Relaxed structures: Cmcm DyCl3(001) on C2/c Li3TaO4(001)

5 cells of DyCl3(001) on 3 of Li3TaO4(001), with [110] along [1-10]; the film is strained by −0.1% and −3.9% in the plane and +0.9% along its normal. The learned potential PET-MAD placed the film on the substrate, for up to three pairs of terminations. DFT then relaxed up to 6 Å on each side of the interface, with the rest of the substrate held and the rest of the film rigid, and the same atoms of each slab alone.

The interface (75 Cl, 25 Dy, 90 Li, 120 O and 30 Ta atoms), relaxed in r2SCAN+rVV10:
340
Lattice="5.9714 0 0 -0.0593 17.914 0 0 0 56" pbc="T T F"
O 5.022 3.635 6.926
O 5.002 9.606 6.926
O 4.982 15.578 6.926
O 2.512 0.967 6.97
O 2.492 6.938 6.97
O 2.472 12.91 6.97
Li 0.892 2.075 7.13
Li 0.873 8.047 7.13
Li 0.853 14.018 7.13
Li 0.328 5.115 7.207
Li 3.65 5.215 7.177
Li 0.308 11.086 7.207
Li 3.63 11.186 7.177
Li 0.288 17.058 7.207
Li 3.611 17.158 7.177
O 5.27 0.812 7.335
O 5.251 6.783 7.335
O 5.231 12.755 7.335
Ta 3.943 2.138 7.399
O 2.321 3.66 7.413
Ta 3.923 8.109 7.399
O 2.301 9.632 7.413
Ta 3.903 14.08 7.399
O 2.281 15.603 7.413
Li 2.145 0.743 9.251
O 3.717 2.321 9.281
Ta 2.016 3.764 9.31
O 0.756 5.145 9.269
Li 2.125 6.714 9.251
O 3.697 8.293 9.281
Ta 1.996 9.735 9.31
O 0.736 11.117 9.269
Li 2.105 12.685 9.251
O 3.677 14.264 9.281
Ta 1.976 15.707 9.31
O 0.716 17.088 9.269
Li 5.519 0.715 9.351
O 0.841 2.291 9.405
O 3.627 5.139 9.441
Li 5.5 6.687 9.351
O 0.821 8.263 9.405
O 3.607 11.11 9.441
Li 5.48 12.658 9.351
O 0.801 14.234 9.405
O 3.588 17.081 9.441
Li 5.196 3.753 9.495
Li 5.176 9.725 9.495
Li 5.157 15.696 9.495
O 5.167 0.674 11.348
Li 3.7 2.259 11.347
O 2.339 3.819 11.307
O 5.147 6.645 11.348
Li 3.681 8.23 11.347
O 2.319 9.79 11.307
O 5.128 12.617 11.348
Li 3.661 14.201 11.347
O 2.3 15.762 11.307
Li 0.757 1.998 11.394
Ta 3.711 5.429 11.404
Li 0.737 7.97 11.394
Ta 3.691 11.4 11.404
Li 0.717 13.941 11.394
Ta 3.671 17.371 11.404
O 2.316 0.697 11.463
O 5.144 3.833 11.503
Li 0.726 5.319 11.512
O 2.296 6.668 11.463
O 5.124 9.804 11.503
Li 0.706 11.29 11.512
O 2.276 12.639 11.463
O 5.104 15.775 11.503
Li 0.686 17.262 11.512
O 0.669 2.297 13.41
Li 2.236 3.648 13.377
O 3.798 5.127 13.367
O 0.65 8.268 13.41
Li 2.216 9.62 13.377
O 3.778 11.098 13.367
O 0.63 14.239 13.41
Li 2.196 15.591 13.377
O 3.758 17.07 13.367
Li 2.231 1.005 13.465
O 3.792 2.3 13.513
Ta 5.217 3.532 13.457
Li 2.211 6.976 13.465
O 3.773 8.271 13.513
Ta 5.197 9.503 13.457
Li 2.191 12.948 13.465
O 3.753 14.242 13.513
Ta 5.177 15.474 13.457
Li 5.233 0.734 13.56
O 0.639 5.145 13.556
Li 5.213 6.706 13.56
O 0.619 11.116 13.556
Li 5.194 12.677 13.56
O 0.599 17.088 13.556
O 5.298 3.829 15.423
Li 3.733 5.22 15.419
O 5.278 9.8 15.423
Li 3.713 11.191 15.419
O 5.258 15.771 15.423
Li 3.693 17.163 15.419
O 2.183 0.684 15.466
Li 3.472 2.25 15.514
Ta 0.935 5.227 15.522
O 2.163 6.656 15.466
Li 3.452 8.221 15.514
Ta 0.916 11.199 15.522
O 2.143 12.627 15.466
Li 3.432 14.193 15.514
Ta 0.896 17.17 15.522
O 5.327 0.669 15.612
Li 0.829 2.236 15.602
O 2.175 3.807 15.569
O 5.307 6.641 15.612
Li 0.809 8.208 15.602
O 2.155 9.779 15.569
O 5.287 12.612 15.612
Li 0.789 14.179 15.602
O 2.135 15.75 15.569
O 3.781 2.169 17.526
Li 5.127 3.74 17.492
O 0.63 5.307 17.483
O 3.761 8.14 17.526
Li 5.108 9.711 17.492
O 0.61 11.278 17.483
O 3.742 14.111 17.526
Li 5.088 15.682 17.492
O 0.59 17.249 17.483
Ta 5.021 0.749 17.573
Li 2.484 3.726 17.58
O 3.774 5.292 17.629
Ta 5.001 6.72 17.573
Li 2.465 9.697 17.58
O 3.754 11.263 17.629
Ta 4.981 12.691 17.573
Li 2.445 15.669 17.58
O 3.734 17.235 17.629
Li 2.223 0.756 17.676
O 0.658 2.147 17.671
Li 2.204 6.727 17.676
O 0.638 8.119 17.671
Li 2.184 12.699 17.676
O 0.619 14.09 17.671
O 5.318 0.831 19.538
Li 0.723 5.242 19.534
O 5.298 6.802 19.538
Li 0.703 11.213 19.534
O 5.278 12.774 19.538
Li 0.683 17.184 19.534
Ta 0.74 2.444 19.637
O 2.164 3.676 19.581
Li 3.725 4.971 19.63
Ta 0.72 8.416 19.637
O 2.144 9.648 19.581
Li 3.705 10.942 19.63
Ta 0.7 14.387 19.637
O 2.124 15.619 19.581
Li 3.686 16.914 19.63
O 2.158 0.849 19.727
Li 3.72 2.328 19.718
O 5.287 3.679 19.684
O 2.139 6.82 19.727
Li 3.701 8.299 19.718
O 5.267 9.651 19.684
O 2.119 12.792 19.727
Li 3.681 14.271 19.718
O 5.247 15.622 19.684
Li 5.227 0.655 21.576
O 0.82 2.144 21.594
O 3.644 5.295 21.64
Li 5.208 6.65 21.589
O 0.793 8.115 21.6
O 3.623 11.245 21.64
Li 5.19 12.592 21.581
O 0.768 14.076 21.591
O 3.595 17.218 21.636
Ta 2.239 0.544 21.685
Li 2.248 3.72 21.741
Li 5.21 3.986 21.689
O 0.795 5.302 21.744
Ta 2.219 6.531 21.694
Li 5.171 9.938 21.721
Ta 2.211 12.481 21.689
Li 5.133 15.908 21.693
O 0.749 17.237 21.736
O 3.631 2.155 21.778
O 3.6 8.142 21.818
Li 2.21 9.685 21.782
O 0.776 11.261 21.757
O 3.581 14.092 21.798
Li 2.196 15.654 21.751
O 2.343 0.844 23.648
Li 0.705 14.153 23.577
Li 0.786 2.215 23.659
O 5.143 3.679 23.681
Li 0.454 5.258 23.743
O 2.31 6.801 23.666
Li 0.745 8.193 23.724
O 5.1 9.645 23.734
O 2.283 12.777 23.66
O 5.056 15.621 23.684
Li 0.37 17.168 23.724
O 5.208 0.816 23.798
Ta 3.967 2.208 23.758
O 2.306 3.689 23.792
Li 3.82 5.224 23.753
O 5.164 6.79 23.839
Ta 3.915 8.181 23.811
Li 0.457 11.22 23.78
Ta 3.894 14.142 23.795
O 2.157 15.582 23.797
Li 3.746 17.173 23.841
O 2.223 9.632 23.874
Li 3.78 11.2 23.929
O 5.163 12.773 23.857
O 3.658 2.303 25.664
Ta 2.072 3.825 25.669
O 0.73 5.135 25.726
O 3.599 8.268 25.722
O 3.563 14.29 25.684
Ta 1.943 15.774 25.671
O 0.611 17.095 25.74
Li 2.273 0.753 25.801
Li 5.595 0.841 25.843
Ta 2.046 9.793 25.767
Li 5.112 3.856 25.904
Li 2.251 6.714 25.9
Li 5.569 6.769 25.888
Li 5.111 9.838 25.927
O 0.73 11.135 25.852
Li 2.258 12.708 25.919
Li 5.554 12.763 25.936
O 0.948 2.316 25.983
O 3.507 11.006 26.015
Li 4.988 15.852 25.992
O 3.363 16.978 26.044
O 0.857 8.301 26.061
O 3.493 4.978 26.173
O 0.874 14.293 26.206
Cl 5.804 2.413 28.747
Cl 1.058 5.969 28.732
Cl 2.344 9.559 28.683
Cl 3.484 13.14 28.708
Cl 4.761 16.699 28.806
Cl 5.543 10.467 30.131
Cl 3.087 3.295 30.232
Cl 4.3 6.911 30.204
Cl 0.752 14.047 30.209
Cl 1.927 17.603 30.161
Dy 0.755 8.066 30.344
Dy 1.97 11.674 30.348
Dy 4.353 0.907 30.393
Dy 5.484 4.5 30.38
Dy 3.175 15.227 30.375
Cl 0.128 2.328 31.941
Cl 1.3 5.902 31.927
Cl 2.515 9.481 31.891
Cl 3.716 13.049 31.929
Cl 4.881 16.655 31.97
Cl 3.213 1.281 33.005
Cl 4.391 4.874 33.007
Cl 5.6 8.461 32.99
Cl 0.816 12.023 32.989
Cl 1.995 15.605 32.993
Cl 0.204 0.311 34.575
Dy 5.009 2.679 34.576
Cl 1.386 3.894 34.575
Dy 0.221 6.262 34.576
Cl 2.569 7.477 34.575
Dy 1.403 9.845 34.576
Cl 3.751 11.06 34.575
Dy 2.585 13.428 34.576
Cl 4.934 14.643 34.575
Dy 3.768 17.011 34.576
Cl 3.234 1.289 36.14
Cl 4.416 4.872 36.14
Cl 5.598 8.455 36.14
Cl 0.809 12.038 36.14
Cl 1.992 15.62 36.14
Cl 0.111 2.323 37.279
Cl 1.293 5.906 37.279
Cl 2.475 9.489 37.279
Cl 3.658 13.072 37.279
Cl 4.84 16.654 37.279
Dy 4.31 0.928 38.846
Cl 3.141 3.299 38.846
Dy 5.493 4.511 38.846
Cl 4.324 6.882 38.846
Dy 0.704 8.094 38.846
Cl 5.506 10.465 38.846
Dy 1.886 11.677 38.846
Cl 0.717 14.048 38.846
Dy 3.068 15.26 38.846
Cl 1.9 17.631 38.846
Cl 0.112 2.323 40.41
Cl 1.294 5.906 40.41
Cl 2.477 9.489 40.41
Cl 3.659 13.072 40.41
Cl 4.842 16.654 40.41
Cl 3.234 1.289 41.549
Cl 4.416 4.872 41.549
Cl 5.599 8.455 41.549
Cl 0.81 12.038 41.549
Cl 1.992 15.62 41.549
Cl 0.204 0.311 43.114
Dy 5.009 2.679 43.115
Cl 1.386 3.894 43.114
Dy 0.221 6.262 43.115
Cl 2.569 7.477 43.114
Dy 1.403 9.845 43.115
Cl 3.751 11.06 43.114
Dy 2.585 13.428 43.115
Cl 4.934 14.643 43.114
Dy 3.768 17.011 43.115
Cl 3.241 1.277 44.699
Cl 4.424 4.86 44.699
Cl 5.606 8.443 44.699
Cl 0.817 12.025 44.699
Cl 2 15.608 44.699
Cl 0.151 2.313 45.812
Cl 1.333 5.896 45.812
Cl 2.516 9.479 45.812
Cl 3.698 13.061 45.812
Cl 4.88 16.644 45.812
Dy 4.373 0.903 47.373
Dy 5.556 4.486 47.373
Dy 0.767 8.069 47.373
Dy 1.949 11.652 47.373
Dy 3.132 15.235 47.373
Cl 3.147 3.297 47.509
Cl 4.33 6.879 47.509
Cl 5.512 10.462 47.509
Cl 0.723 14.045 47.509
Cl 1.906 17.628 47.509
Cl 5.848 2.403 49.059
Cl 1.059 5.986 49.059
Cl 2.241 9.569 49.059
Cl 3.423 13.152 49.059
Cl 4.606 16.734 49.059

The strained slab of Cmcm DyCl3(001) alone (75 Cl and 25 Dy atoms), relaxed in r2SCAN+rVV10:
100
Lattice="5.9714 0 0 -0.0593 17.914 0 0 0 33.6" pbc="T T F"
Cl 5.821 2.417 6.625
Cl 1.032 5.999 6.625
Cl 2.215 9.582 6.625
Cl 3.397 13.165 6.625
Cl 4.58 16.748 6.625
Cl 3.117 3.312 8.163
Cl 4.299 6.894 8.163
Cl 5.482 10.477 8.163
Cl 0.693 14.06 8.163
Cl 1.875 17.643 8.163
Dy 4.348 0.917 8.302
Dy 5.53 4.5 8.302
Dy 0.742 8.083 8.303
Dy 1.924 11.666 8.302
Dy 3.106 15.248 8.302
Cl 0.128 2.325 9.861
Cl 1.31 5.908 9.861
Cl 2.493 9.491 9.861
Cl 3.675 13.074 9.861
Cl 4.858 16.657 9.861
Cl 3.22 1.286 10.953
Cl 4.402 4.869 10.953
Cl 5.585 8.452 10.953
Cl 0.795 12.035 10.953
Cl 1.978 15.617 10.953
Cl 0.188 0.318 12.532
Dy 4.994 2.686 12.532
Cl 1.37 3.901 12.532
Dy 0.205 6.269 12.532
Cl 2.553 7.483 12.532
Dy 1.387 9.851 12.532
Cl 3.735 11.066 12.532
Dy 2.569 13.434 12.532
Cl 4.918 14.649 12.532
Dy 3.752 17.017 12.532
Cl 3.218 1.296 14.097
Cl 4.4 4.878 14.097
Cl 5.582 8.461 14.097
Cl 0.793 12.044 14.097
Cl 1.976 15.627 14.097
Cl 0.095 2.329 15.235
Cl 1.277 5.912 15.235
Cl 2.46 9.495 15.235
Cl 3.642 13.078 15.235
Cl 4.824 16.661 15.235
Dy 4.294 0.935 16.802
Cl 3.126 3.306 16.802
Dy 5.477 4.518 16.802
Cl 4.308 6.888 16.802
Dy 0.688 8.1 16.802
Cl 5.49 10.471 16.802
Dy 1.87 11.683 16.802
Cl 0.701 14.054 16.802
Dy 3.053 15.266 16.802
Cl 1.884 17.637 16.802
Cl 0.096 2.329 18.366
Cl 1.278 5.912 18.366
Cl 2.461 9.495 18.366
Cl 3.643 13.078 18.366
Cl 4.826 16.661 18.366
Cl 3.218 1.296 19.505
Cl 4.4 4.878 19.505
Cl 5.583 8.461 19.505
Cl 0.794 12.044 19.505
Cl 1.976 15.627 19.505
Cl 0.188 0.318 21.071
Dy 4.994 2.686 21.071
Cl 1.37 3.901 21.071
Dy 0.205 6.269 21.071
Cl 2.553 7.483 21.071
Dy 1.387 9.851 21.071
Cl 3.735 11.066 21.071
Dy 2.569 13.434 21.071
Cl 4.918 14.649 21.071
Dy 3.752 17.017 21.071
Cl 3.225 1.283 22.655
Cl 4.408 4.866 22.655
Cl 5.59 8.449 22.655
Cl 0.801 12.032 22.655
Cl 1.984 15.615 22.655
Cl 0.135 2.319 23.769
Cl 1.317 5.902 23.769
Cl 2.5 9.485 23.769
Cl 3.682 13.068 23.769
Cl 4.864 16.651 23.769
Dy 4.357 0.91 25.329
Dy 5.54 4.493 25.329
Dy 0.751 8.075 25.329
Dy 1.933 11.658 25.329
Dy 3.116 15.241 25.329
Cl 3.132 3.303 25.465
Cl 4.314 6.886 25.465
Cl 5.496 10.469 25.465
Cl 0.707 14.051 25.465
Cl 1.89 17.634 25.465
Cl 5.832 2.409 27.015
Cl 1.043 5.992 27.015
Cl 2.225 9.575 27.015
Cl 3.408 13.158 27.015
Cl 4.59 16.741 27.015

The interface (75 Cl, 25 Dy, 90 Li, 120 O and 30 Ta atoms), relaxed in r2SCAN+rVV10:
340
Lattice="5.9714 0 0 -0.0593 17.914 0 0 0 56" pbc="T T F"
O 3.631 5.465 6.896
O 3.611 11.436 6.896
O 3.591 17.407 6.896
O 0.967 1.978 6.971
O 0.948 7.949 6.971
O 0.928 13.92 6.971
Li 5.227 0.831 7.101
Li 5.207 6.803 7.101
Li 5.188 12.774 7.101
Li 2.076 3.593 7.191
Li 5.08 4.143 7.201
Li 2.057 9.565 7.191
Li 5.06 10.114 7.201
Li 2.037 15.536 7.191
Li 5.04 16.085 7.201
O 0.797 5.197 7.334
O 0.778 11.169 7.334
O 0.758 17.14 7.334
Ta 2.146 0.547 7.391
O 3.642 2.212 7.411
Ta 2.126 6.519 7.391
O 3.622 8.183 7.411
Ta 2.106 12.49 7.391
O 3.602 14.155 7.411
Li 0.748 2.277 9.223
Li 0.728 8.248 9.223
Li 0.708 14.22 9.223
O 2.333 0.769 9.274
Ta 3.948 2.307 9.307
O 5.16 3.726 9.27
Li 0.451 5.229 9.345
O 2.314 6.741 9.274
Ta 3.928 8.278 9.307
O 5.14 9.697 9.27
Li 0.431 11.2 9.345
O 2.294 12.712 9.274
Ta 3.909 14.249 9.307
O 5.12 15.669 9.27
Li 0.412 17.172 9.345
O 5.179 0.869 9.391
O 2.318 3.642 9.439
O 5.159 6.841 9.391
O 2.298 9.614 9.439
O 5.139 12.812 9.391
O 2.278 15.585 9.439
Li 3.829 5.285 9.517
Li 3.81 11.256 9.517
Li 3.79 17.227 9.517
Li 2.15 0.758 11.343
O 3.622 2.334 11.303
O 0.794 5.15 11.348
Li 2.13 6.729 11.343
O 3.602 8.306 11.303
O 0.774 11.122 11.348
Li 2.11 12.7 11.343
O 3.582 14.277 11.303
O 0.754 17.093 11.348
Li 5.468 0.767 11.395
Ta 2.029 3.725 11.4
Li 5.449 6.738 11.395
Ta 2.009 9.696 11.4
Li 5.429 12.709 11.395
Ta 1.989 15.668 11.4
O 0.797 2.309 11.465
Li 5.204 3.742 11.513
O 3.643 5.137 11.504
O 0.777 8.28 11.465
Li 5.184 9.714 11.513
O 3.623 11.109 11.504
O 0.757 14.251 11.465
Li 5.164 15.685 11.513
O 3.603 17.08 11.504
O 5.162 0.693 13.408
Li 3.721 2.259 13.361
O 2.324 3.819 13.365
O 5.142 6.665 13.408
Li 3.701 8.23 13.361
O 2.305 9.79 13.365
O 5.122 12.636 13.408
Li 3.681 14.201 13.361
O 2.285 15.762 13.365
O 2.313 0.696 13.511
Li 0.752 1.988 13.456
Li 0.727 5.316 13.544
Ta 3.718 5.432 13.464
O 2.294 6.667 13.511
Li 0.732 7.959 13.456
Li 0.707 11.287 13.544
Ta 3.698 11.404 13.464
O 2.274 12.639 13.511
Li 0.712 13.93 13.456
Li 0.688 17.259 13.544
Ta 3.678 17.375 13.464
O 5.136 3.837 13.554
O 5.117 9.809 13.554
O 5.097 15.78 13.554
Li 2.236 3.648 15.434
O 3.798 5.127 15.425
Li 2.216 9.62 15.434
O 3.778 11.098 15.425
Li 2.196 15.591 15.434
O 3.758 17.07 15.425
Li 2.231 1.005 15.522
O 0.669 2.297 15.467
Ta 5.217 3.532 15.515
Li 2.211 6.976 15.522
O 0.65 8.268 15.467
Ta 5.197 9.503 15.515
Li 2.191 12.948 15.522
O 0.63 14.239 15.467
Ta 5.177 15.474 15.515
Li 5.233 0.734 15.618
O 3.792 2.3 15.571
O 0.639 5.145 15.613
Li 5.213 6.706 15.618
O 3.773 8.271 15.571
O 0.619 11.116 15.613
Li 5.194 12.677 15.618
O 3.753 14.242 15.571
O 0.599 17.088 15.613
O 2.183 0.684 17.523
O 5.298 3.829 17.48
Li 3.733 5.22 17.476
O 2.163 6.656 17.523
O 5.278 9.8 17.48
Li 3.713 11.191 17.476
O 2.143 12.627 17.523
O 5.258 15.771 17.48
Li 3.693 17.163 17.476
Li 3.472 2.25 17.572
O 2.175 3.807 17.627
Ta 0.935 5.227 17.579
Li 3.452 8.221 17.572
O 2.155 9.779 17.627
Ta 0.916 11.199 17.579
Li 3.432 14.193 17.572
O 2.135 15.75 17.627
Ta 0.896 17.17 17.579
O 5.327 0.669 17.669
Li 0.829 2.236 17.66
O 5.307 6.641 17.669
Li 0.809 8.208 17.66
O 5.287 12.612 17.669
Li 0.789 14.179 17.66
Li 5.127 3.74 19.55
O 0.63 5.307 19.54
Li 5.108 9.711 19.55
O 0.61 11.278 19.54
Li 5.088 15.682 19.55
O 0.59 17.249 19.54
Ta 5.021 0.749 19.63
O 3.781 2.169 19.583
Li 2.484 3.726 19.638
Ta 5.001 6.72 19.63
O 3.761 8.14 19.583
Li 2.465 9.697 19.638
Ta 4.981 12.691 19.63
O 3.742 14.111 19.583
Li 2.445 15.669 19.638
Li 2.223 0.756 19.733
O 0.658 2.147 19.729
O 3.774 5.292 19.686
Li 2.204 6.727 19.733
O 0.638 8.119 19.729
O 3.754 11.263 19.686
Li 2.184 12.699 19.733
O 0.619 14.09 19.729
O 3.734 17.235 19.686
O 5.312 0.828 21.593
O 2.153 3.68 21.633
Li 0.726 5.236 21.567
O 5.298 6.803 21.59
O 2.146 9.661 21.644
Li 0.699 11.22 21.596
O 5.271 12.769 21.599
O 2.119 15.614 21.642
Li 0.68 17.175 21.581
Li 3.716 2.317 21.74
Ta 0.739 2.439 21.691
O 5.289 3.677 21.732
Li 3.7 4.972 21.685
Ta 0.737 8.424 21.693
Li 3.693 10.975 21.719
Ta 0.705 14.38 21.702
Li 3.672 16.92 21.702
O 2.143 0.847 21.787
O 2.134 6.837 21.789
Li 3.707 8.304 21.752
O 5.276 9.652 21.754
O 2.112 12.793 21.826
Li 3.68 14.259 21.773
O 5.25 15.611 21.752
Li 5.147 6.61 23.542
Li 5.194 0.647 23.656
O 0.835 2.149 23.652
Li 5.204 4.034 23.723
O 3.598 5.274 23.676
O 0.818 8.124 23.66
O 3.577 11.249 23.742
Li 5.136 12.621 23.704
O 0.778 14.093 23.674
O 3.571 17.226 23.695
Ta 2.179 0.521 23.772
O 3.672 2.187 23.77
Li 2.196 3.723 23.796
O 0.74 5.283 23.802
Ta 2.157 6.494 23.775
O 3.721 8.1 23.832
Li 5.198 9.972 23.77
Ta 2.138 12.475 23.816
Li 5.158 15.93 23.764
O 0.712 17.213 23.828
Li 2.169 9.694 23.902
O 0.73 11.251 23.862
O 3.644 14.109 23.872
Li 2.156 15.66 23.896
Ta 3.913 2.356 25.64
O 2.328 0.84 25.673
O 5.206 3.707 25.695
O 2.257 6.788 25.674
Ta 3.889 8.274 25.716
O 2.228 12.79 25.73
Li 0.846 2.37 25.848
O 5.206 9.611 25.817
Li 0.762 14.332 25.833
Ta 3.817 14.289 25.767
O 5.132 15.628 25.808
Li 0.334 5.332 25.886
Li 0.852 8.334 25.904
Li 0.327 11.308 25.905
Li 0.369 17.235 25.884
Li 3.651 17.182 25.892
O 5.082 0.887 25.985
Li 3.627 5.207 26.001
Li 3.647 11.182 25.965
O 2.36 15.513 26.016
O 2.479 3.511 26.118
O 2.443 9.453 26.051
O 4.976 12.784 26.073
O 4.938 6.779 26.261
Cl 1.325 7.169 28.738
Cl 0.112 3.524 28.754
Cl 2.474 10.782 28.759
Cl 3.717 14.274 28.75
Cl 4.828 17.834 28.8
Cl 2.153 0.887 30.234
Cl 3.346 4.464 30.214
Cl 4.533 8.063 30.201
Cl 5.704 11.622 30.242
Cl 0.926 15.201 30.185
Dy 4.568 2.069 30.415
Dy 5.749 5.663 30.354
Dy 0.976 9.24 30.389
Dy 2.133 12.814 30.41
Dy 3.307 16.407 30.412
Cl 1.522 7.059 31.945
Cl 0.34 3.495 31.955
Cl 2.714 10.646 31.966
Cl 3.895 14.23 31.951
Cl 5.065 17.807 31.982
Cl 3.425 2.449 33.026
Cl 4.612 6.034 33.02
Cl 5.796 9.609 33.025
Cl 1.002 13.2 33.026
Cl 2.175 16.772 33.027
Dy 4.026 0.26 34.604
Cl 0.402 1.475 34.603
Dy 5.208 3.843 34.604
Cl 1.585 5.058 34.603
Dy 0.419 7.426 34.604
Cl 2.767 8.641 34.603
Dy 1.602 11.009 34.604
Cl 3.95 12.224 34.603
Dy 2.784 14.592 34.604
Cl 5.132 15.806 34.603
Cl 3.432 2.453 36.168
Cl 4.615 6.036 36.168
Cl 5.797 9.619 36.168
Cl 1.008 13.201 36.168
Cl 2.19 16.784 36.168
Cl 0.309 3.487 37.307
Cl 1.492 7.07 37.307
Cl 2.674 10.653 37.307
Cl 3.857 14.235 37.307
Cl 5.039 17.818 37.307
Cl 2.158 0.88 38.874
Dy 4.509 2.092 38.873
Cl 3.34 4.463 38.874
Dy 5.691 5.675 38.873
Cl 4.522 8.046 38.874
Dy 0.902 9.258 38.873
Cl 5.705 11.629 38.874
Dy 2.085 12.841 38.873
Cl 0.916 15.212 38.874
Dy 3.267 16.424 38.873
Cl 0.311 3.487 40.438
Cl 1.493 7.07 40.438
Cl 2.675 10.653 40.438
Cl 3.858 14.235 40.438
Cl 5.04 17.818 40.438
Cl 3.433 2.453 41.577
Cl 4.615 6.036 41.577
Cl 5.797 9.619 41.577
Cl 1.008 13.201 41.577
Cl 2.191 16.784 41.577
Dy 4.026 0.26 43.143
Cl 0.402 1.475 43.143
Dy 5.208 3.843 43.143
Cl 1.585 5.058 43.143
Dy 0.419 7.426 43.143
Cl 2.767 8.641 43.143
Dy 1.602 11.009 43.143
Cl 3.95 12.224 43.143
Dy 2.784 14.592 43.143
Cl 5.132 15.806 43.143
Cl 3.44 2.441 44.727
Cl 4.622 6.024 44.727
Cl 5.805 9.606 44.727
Cl 1.016 13.189 44.727
Cl 2.198 16.772 44.727
Cl 0.349 3.477 45.841
Cl 1.532 7.06 45.841
Cl 2.714 10.642 45.841
Cl 3.897 14.225 45.841
Cl 5.079 17.808 45.841
Dy 4.572 2.067 47.401
Dy 5.754 5.65 47.401
Dy 0.965 9.233 47.401
Dy 2.148 12.816 47.401
Dy 3.33 16.398 47.401
Cl 2.164 0.878 47.537
Cl 3.346 4.46 47.537
Cl 4.528 8.043 47.537
Cl 5.711 11.626 47.537
Cl 0.922 15.209 47.537
Cl 0.075 3.567 49.087
Cl 1.257 7.15 49.087
Cl 2.44 10.733 49.087
Cl 3.622 14.315 49.087
Cl 4.804 17.898 49.087
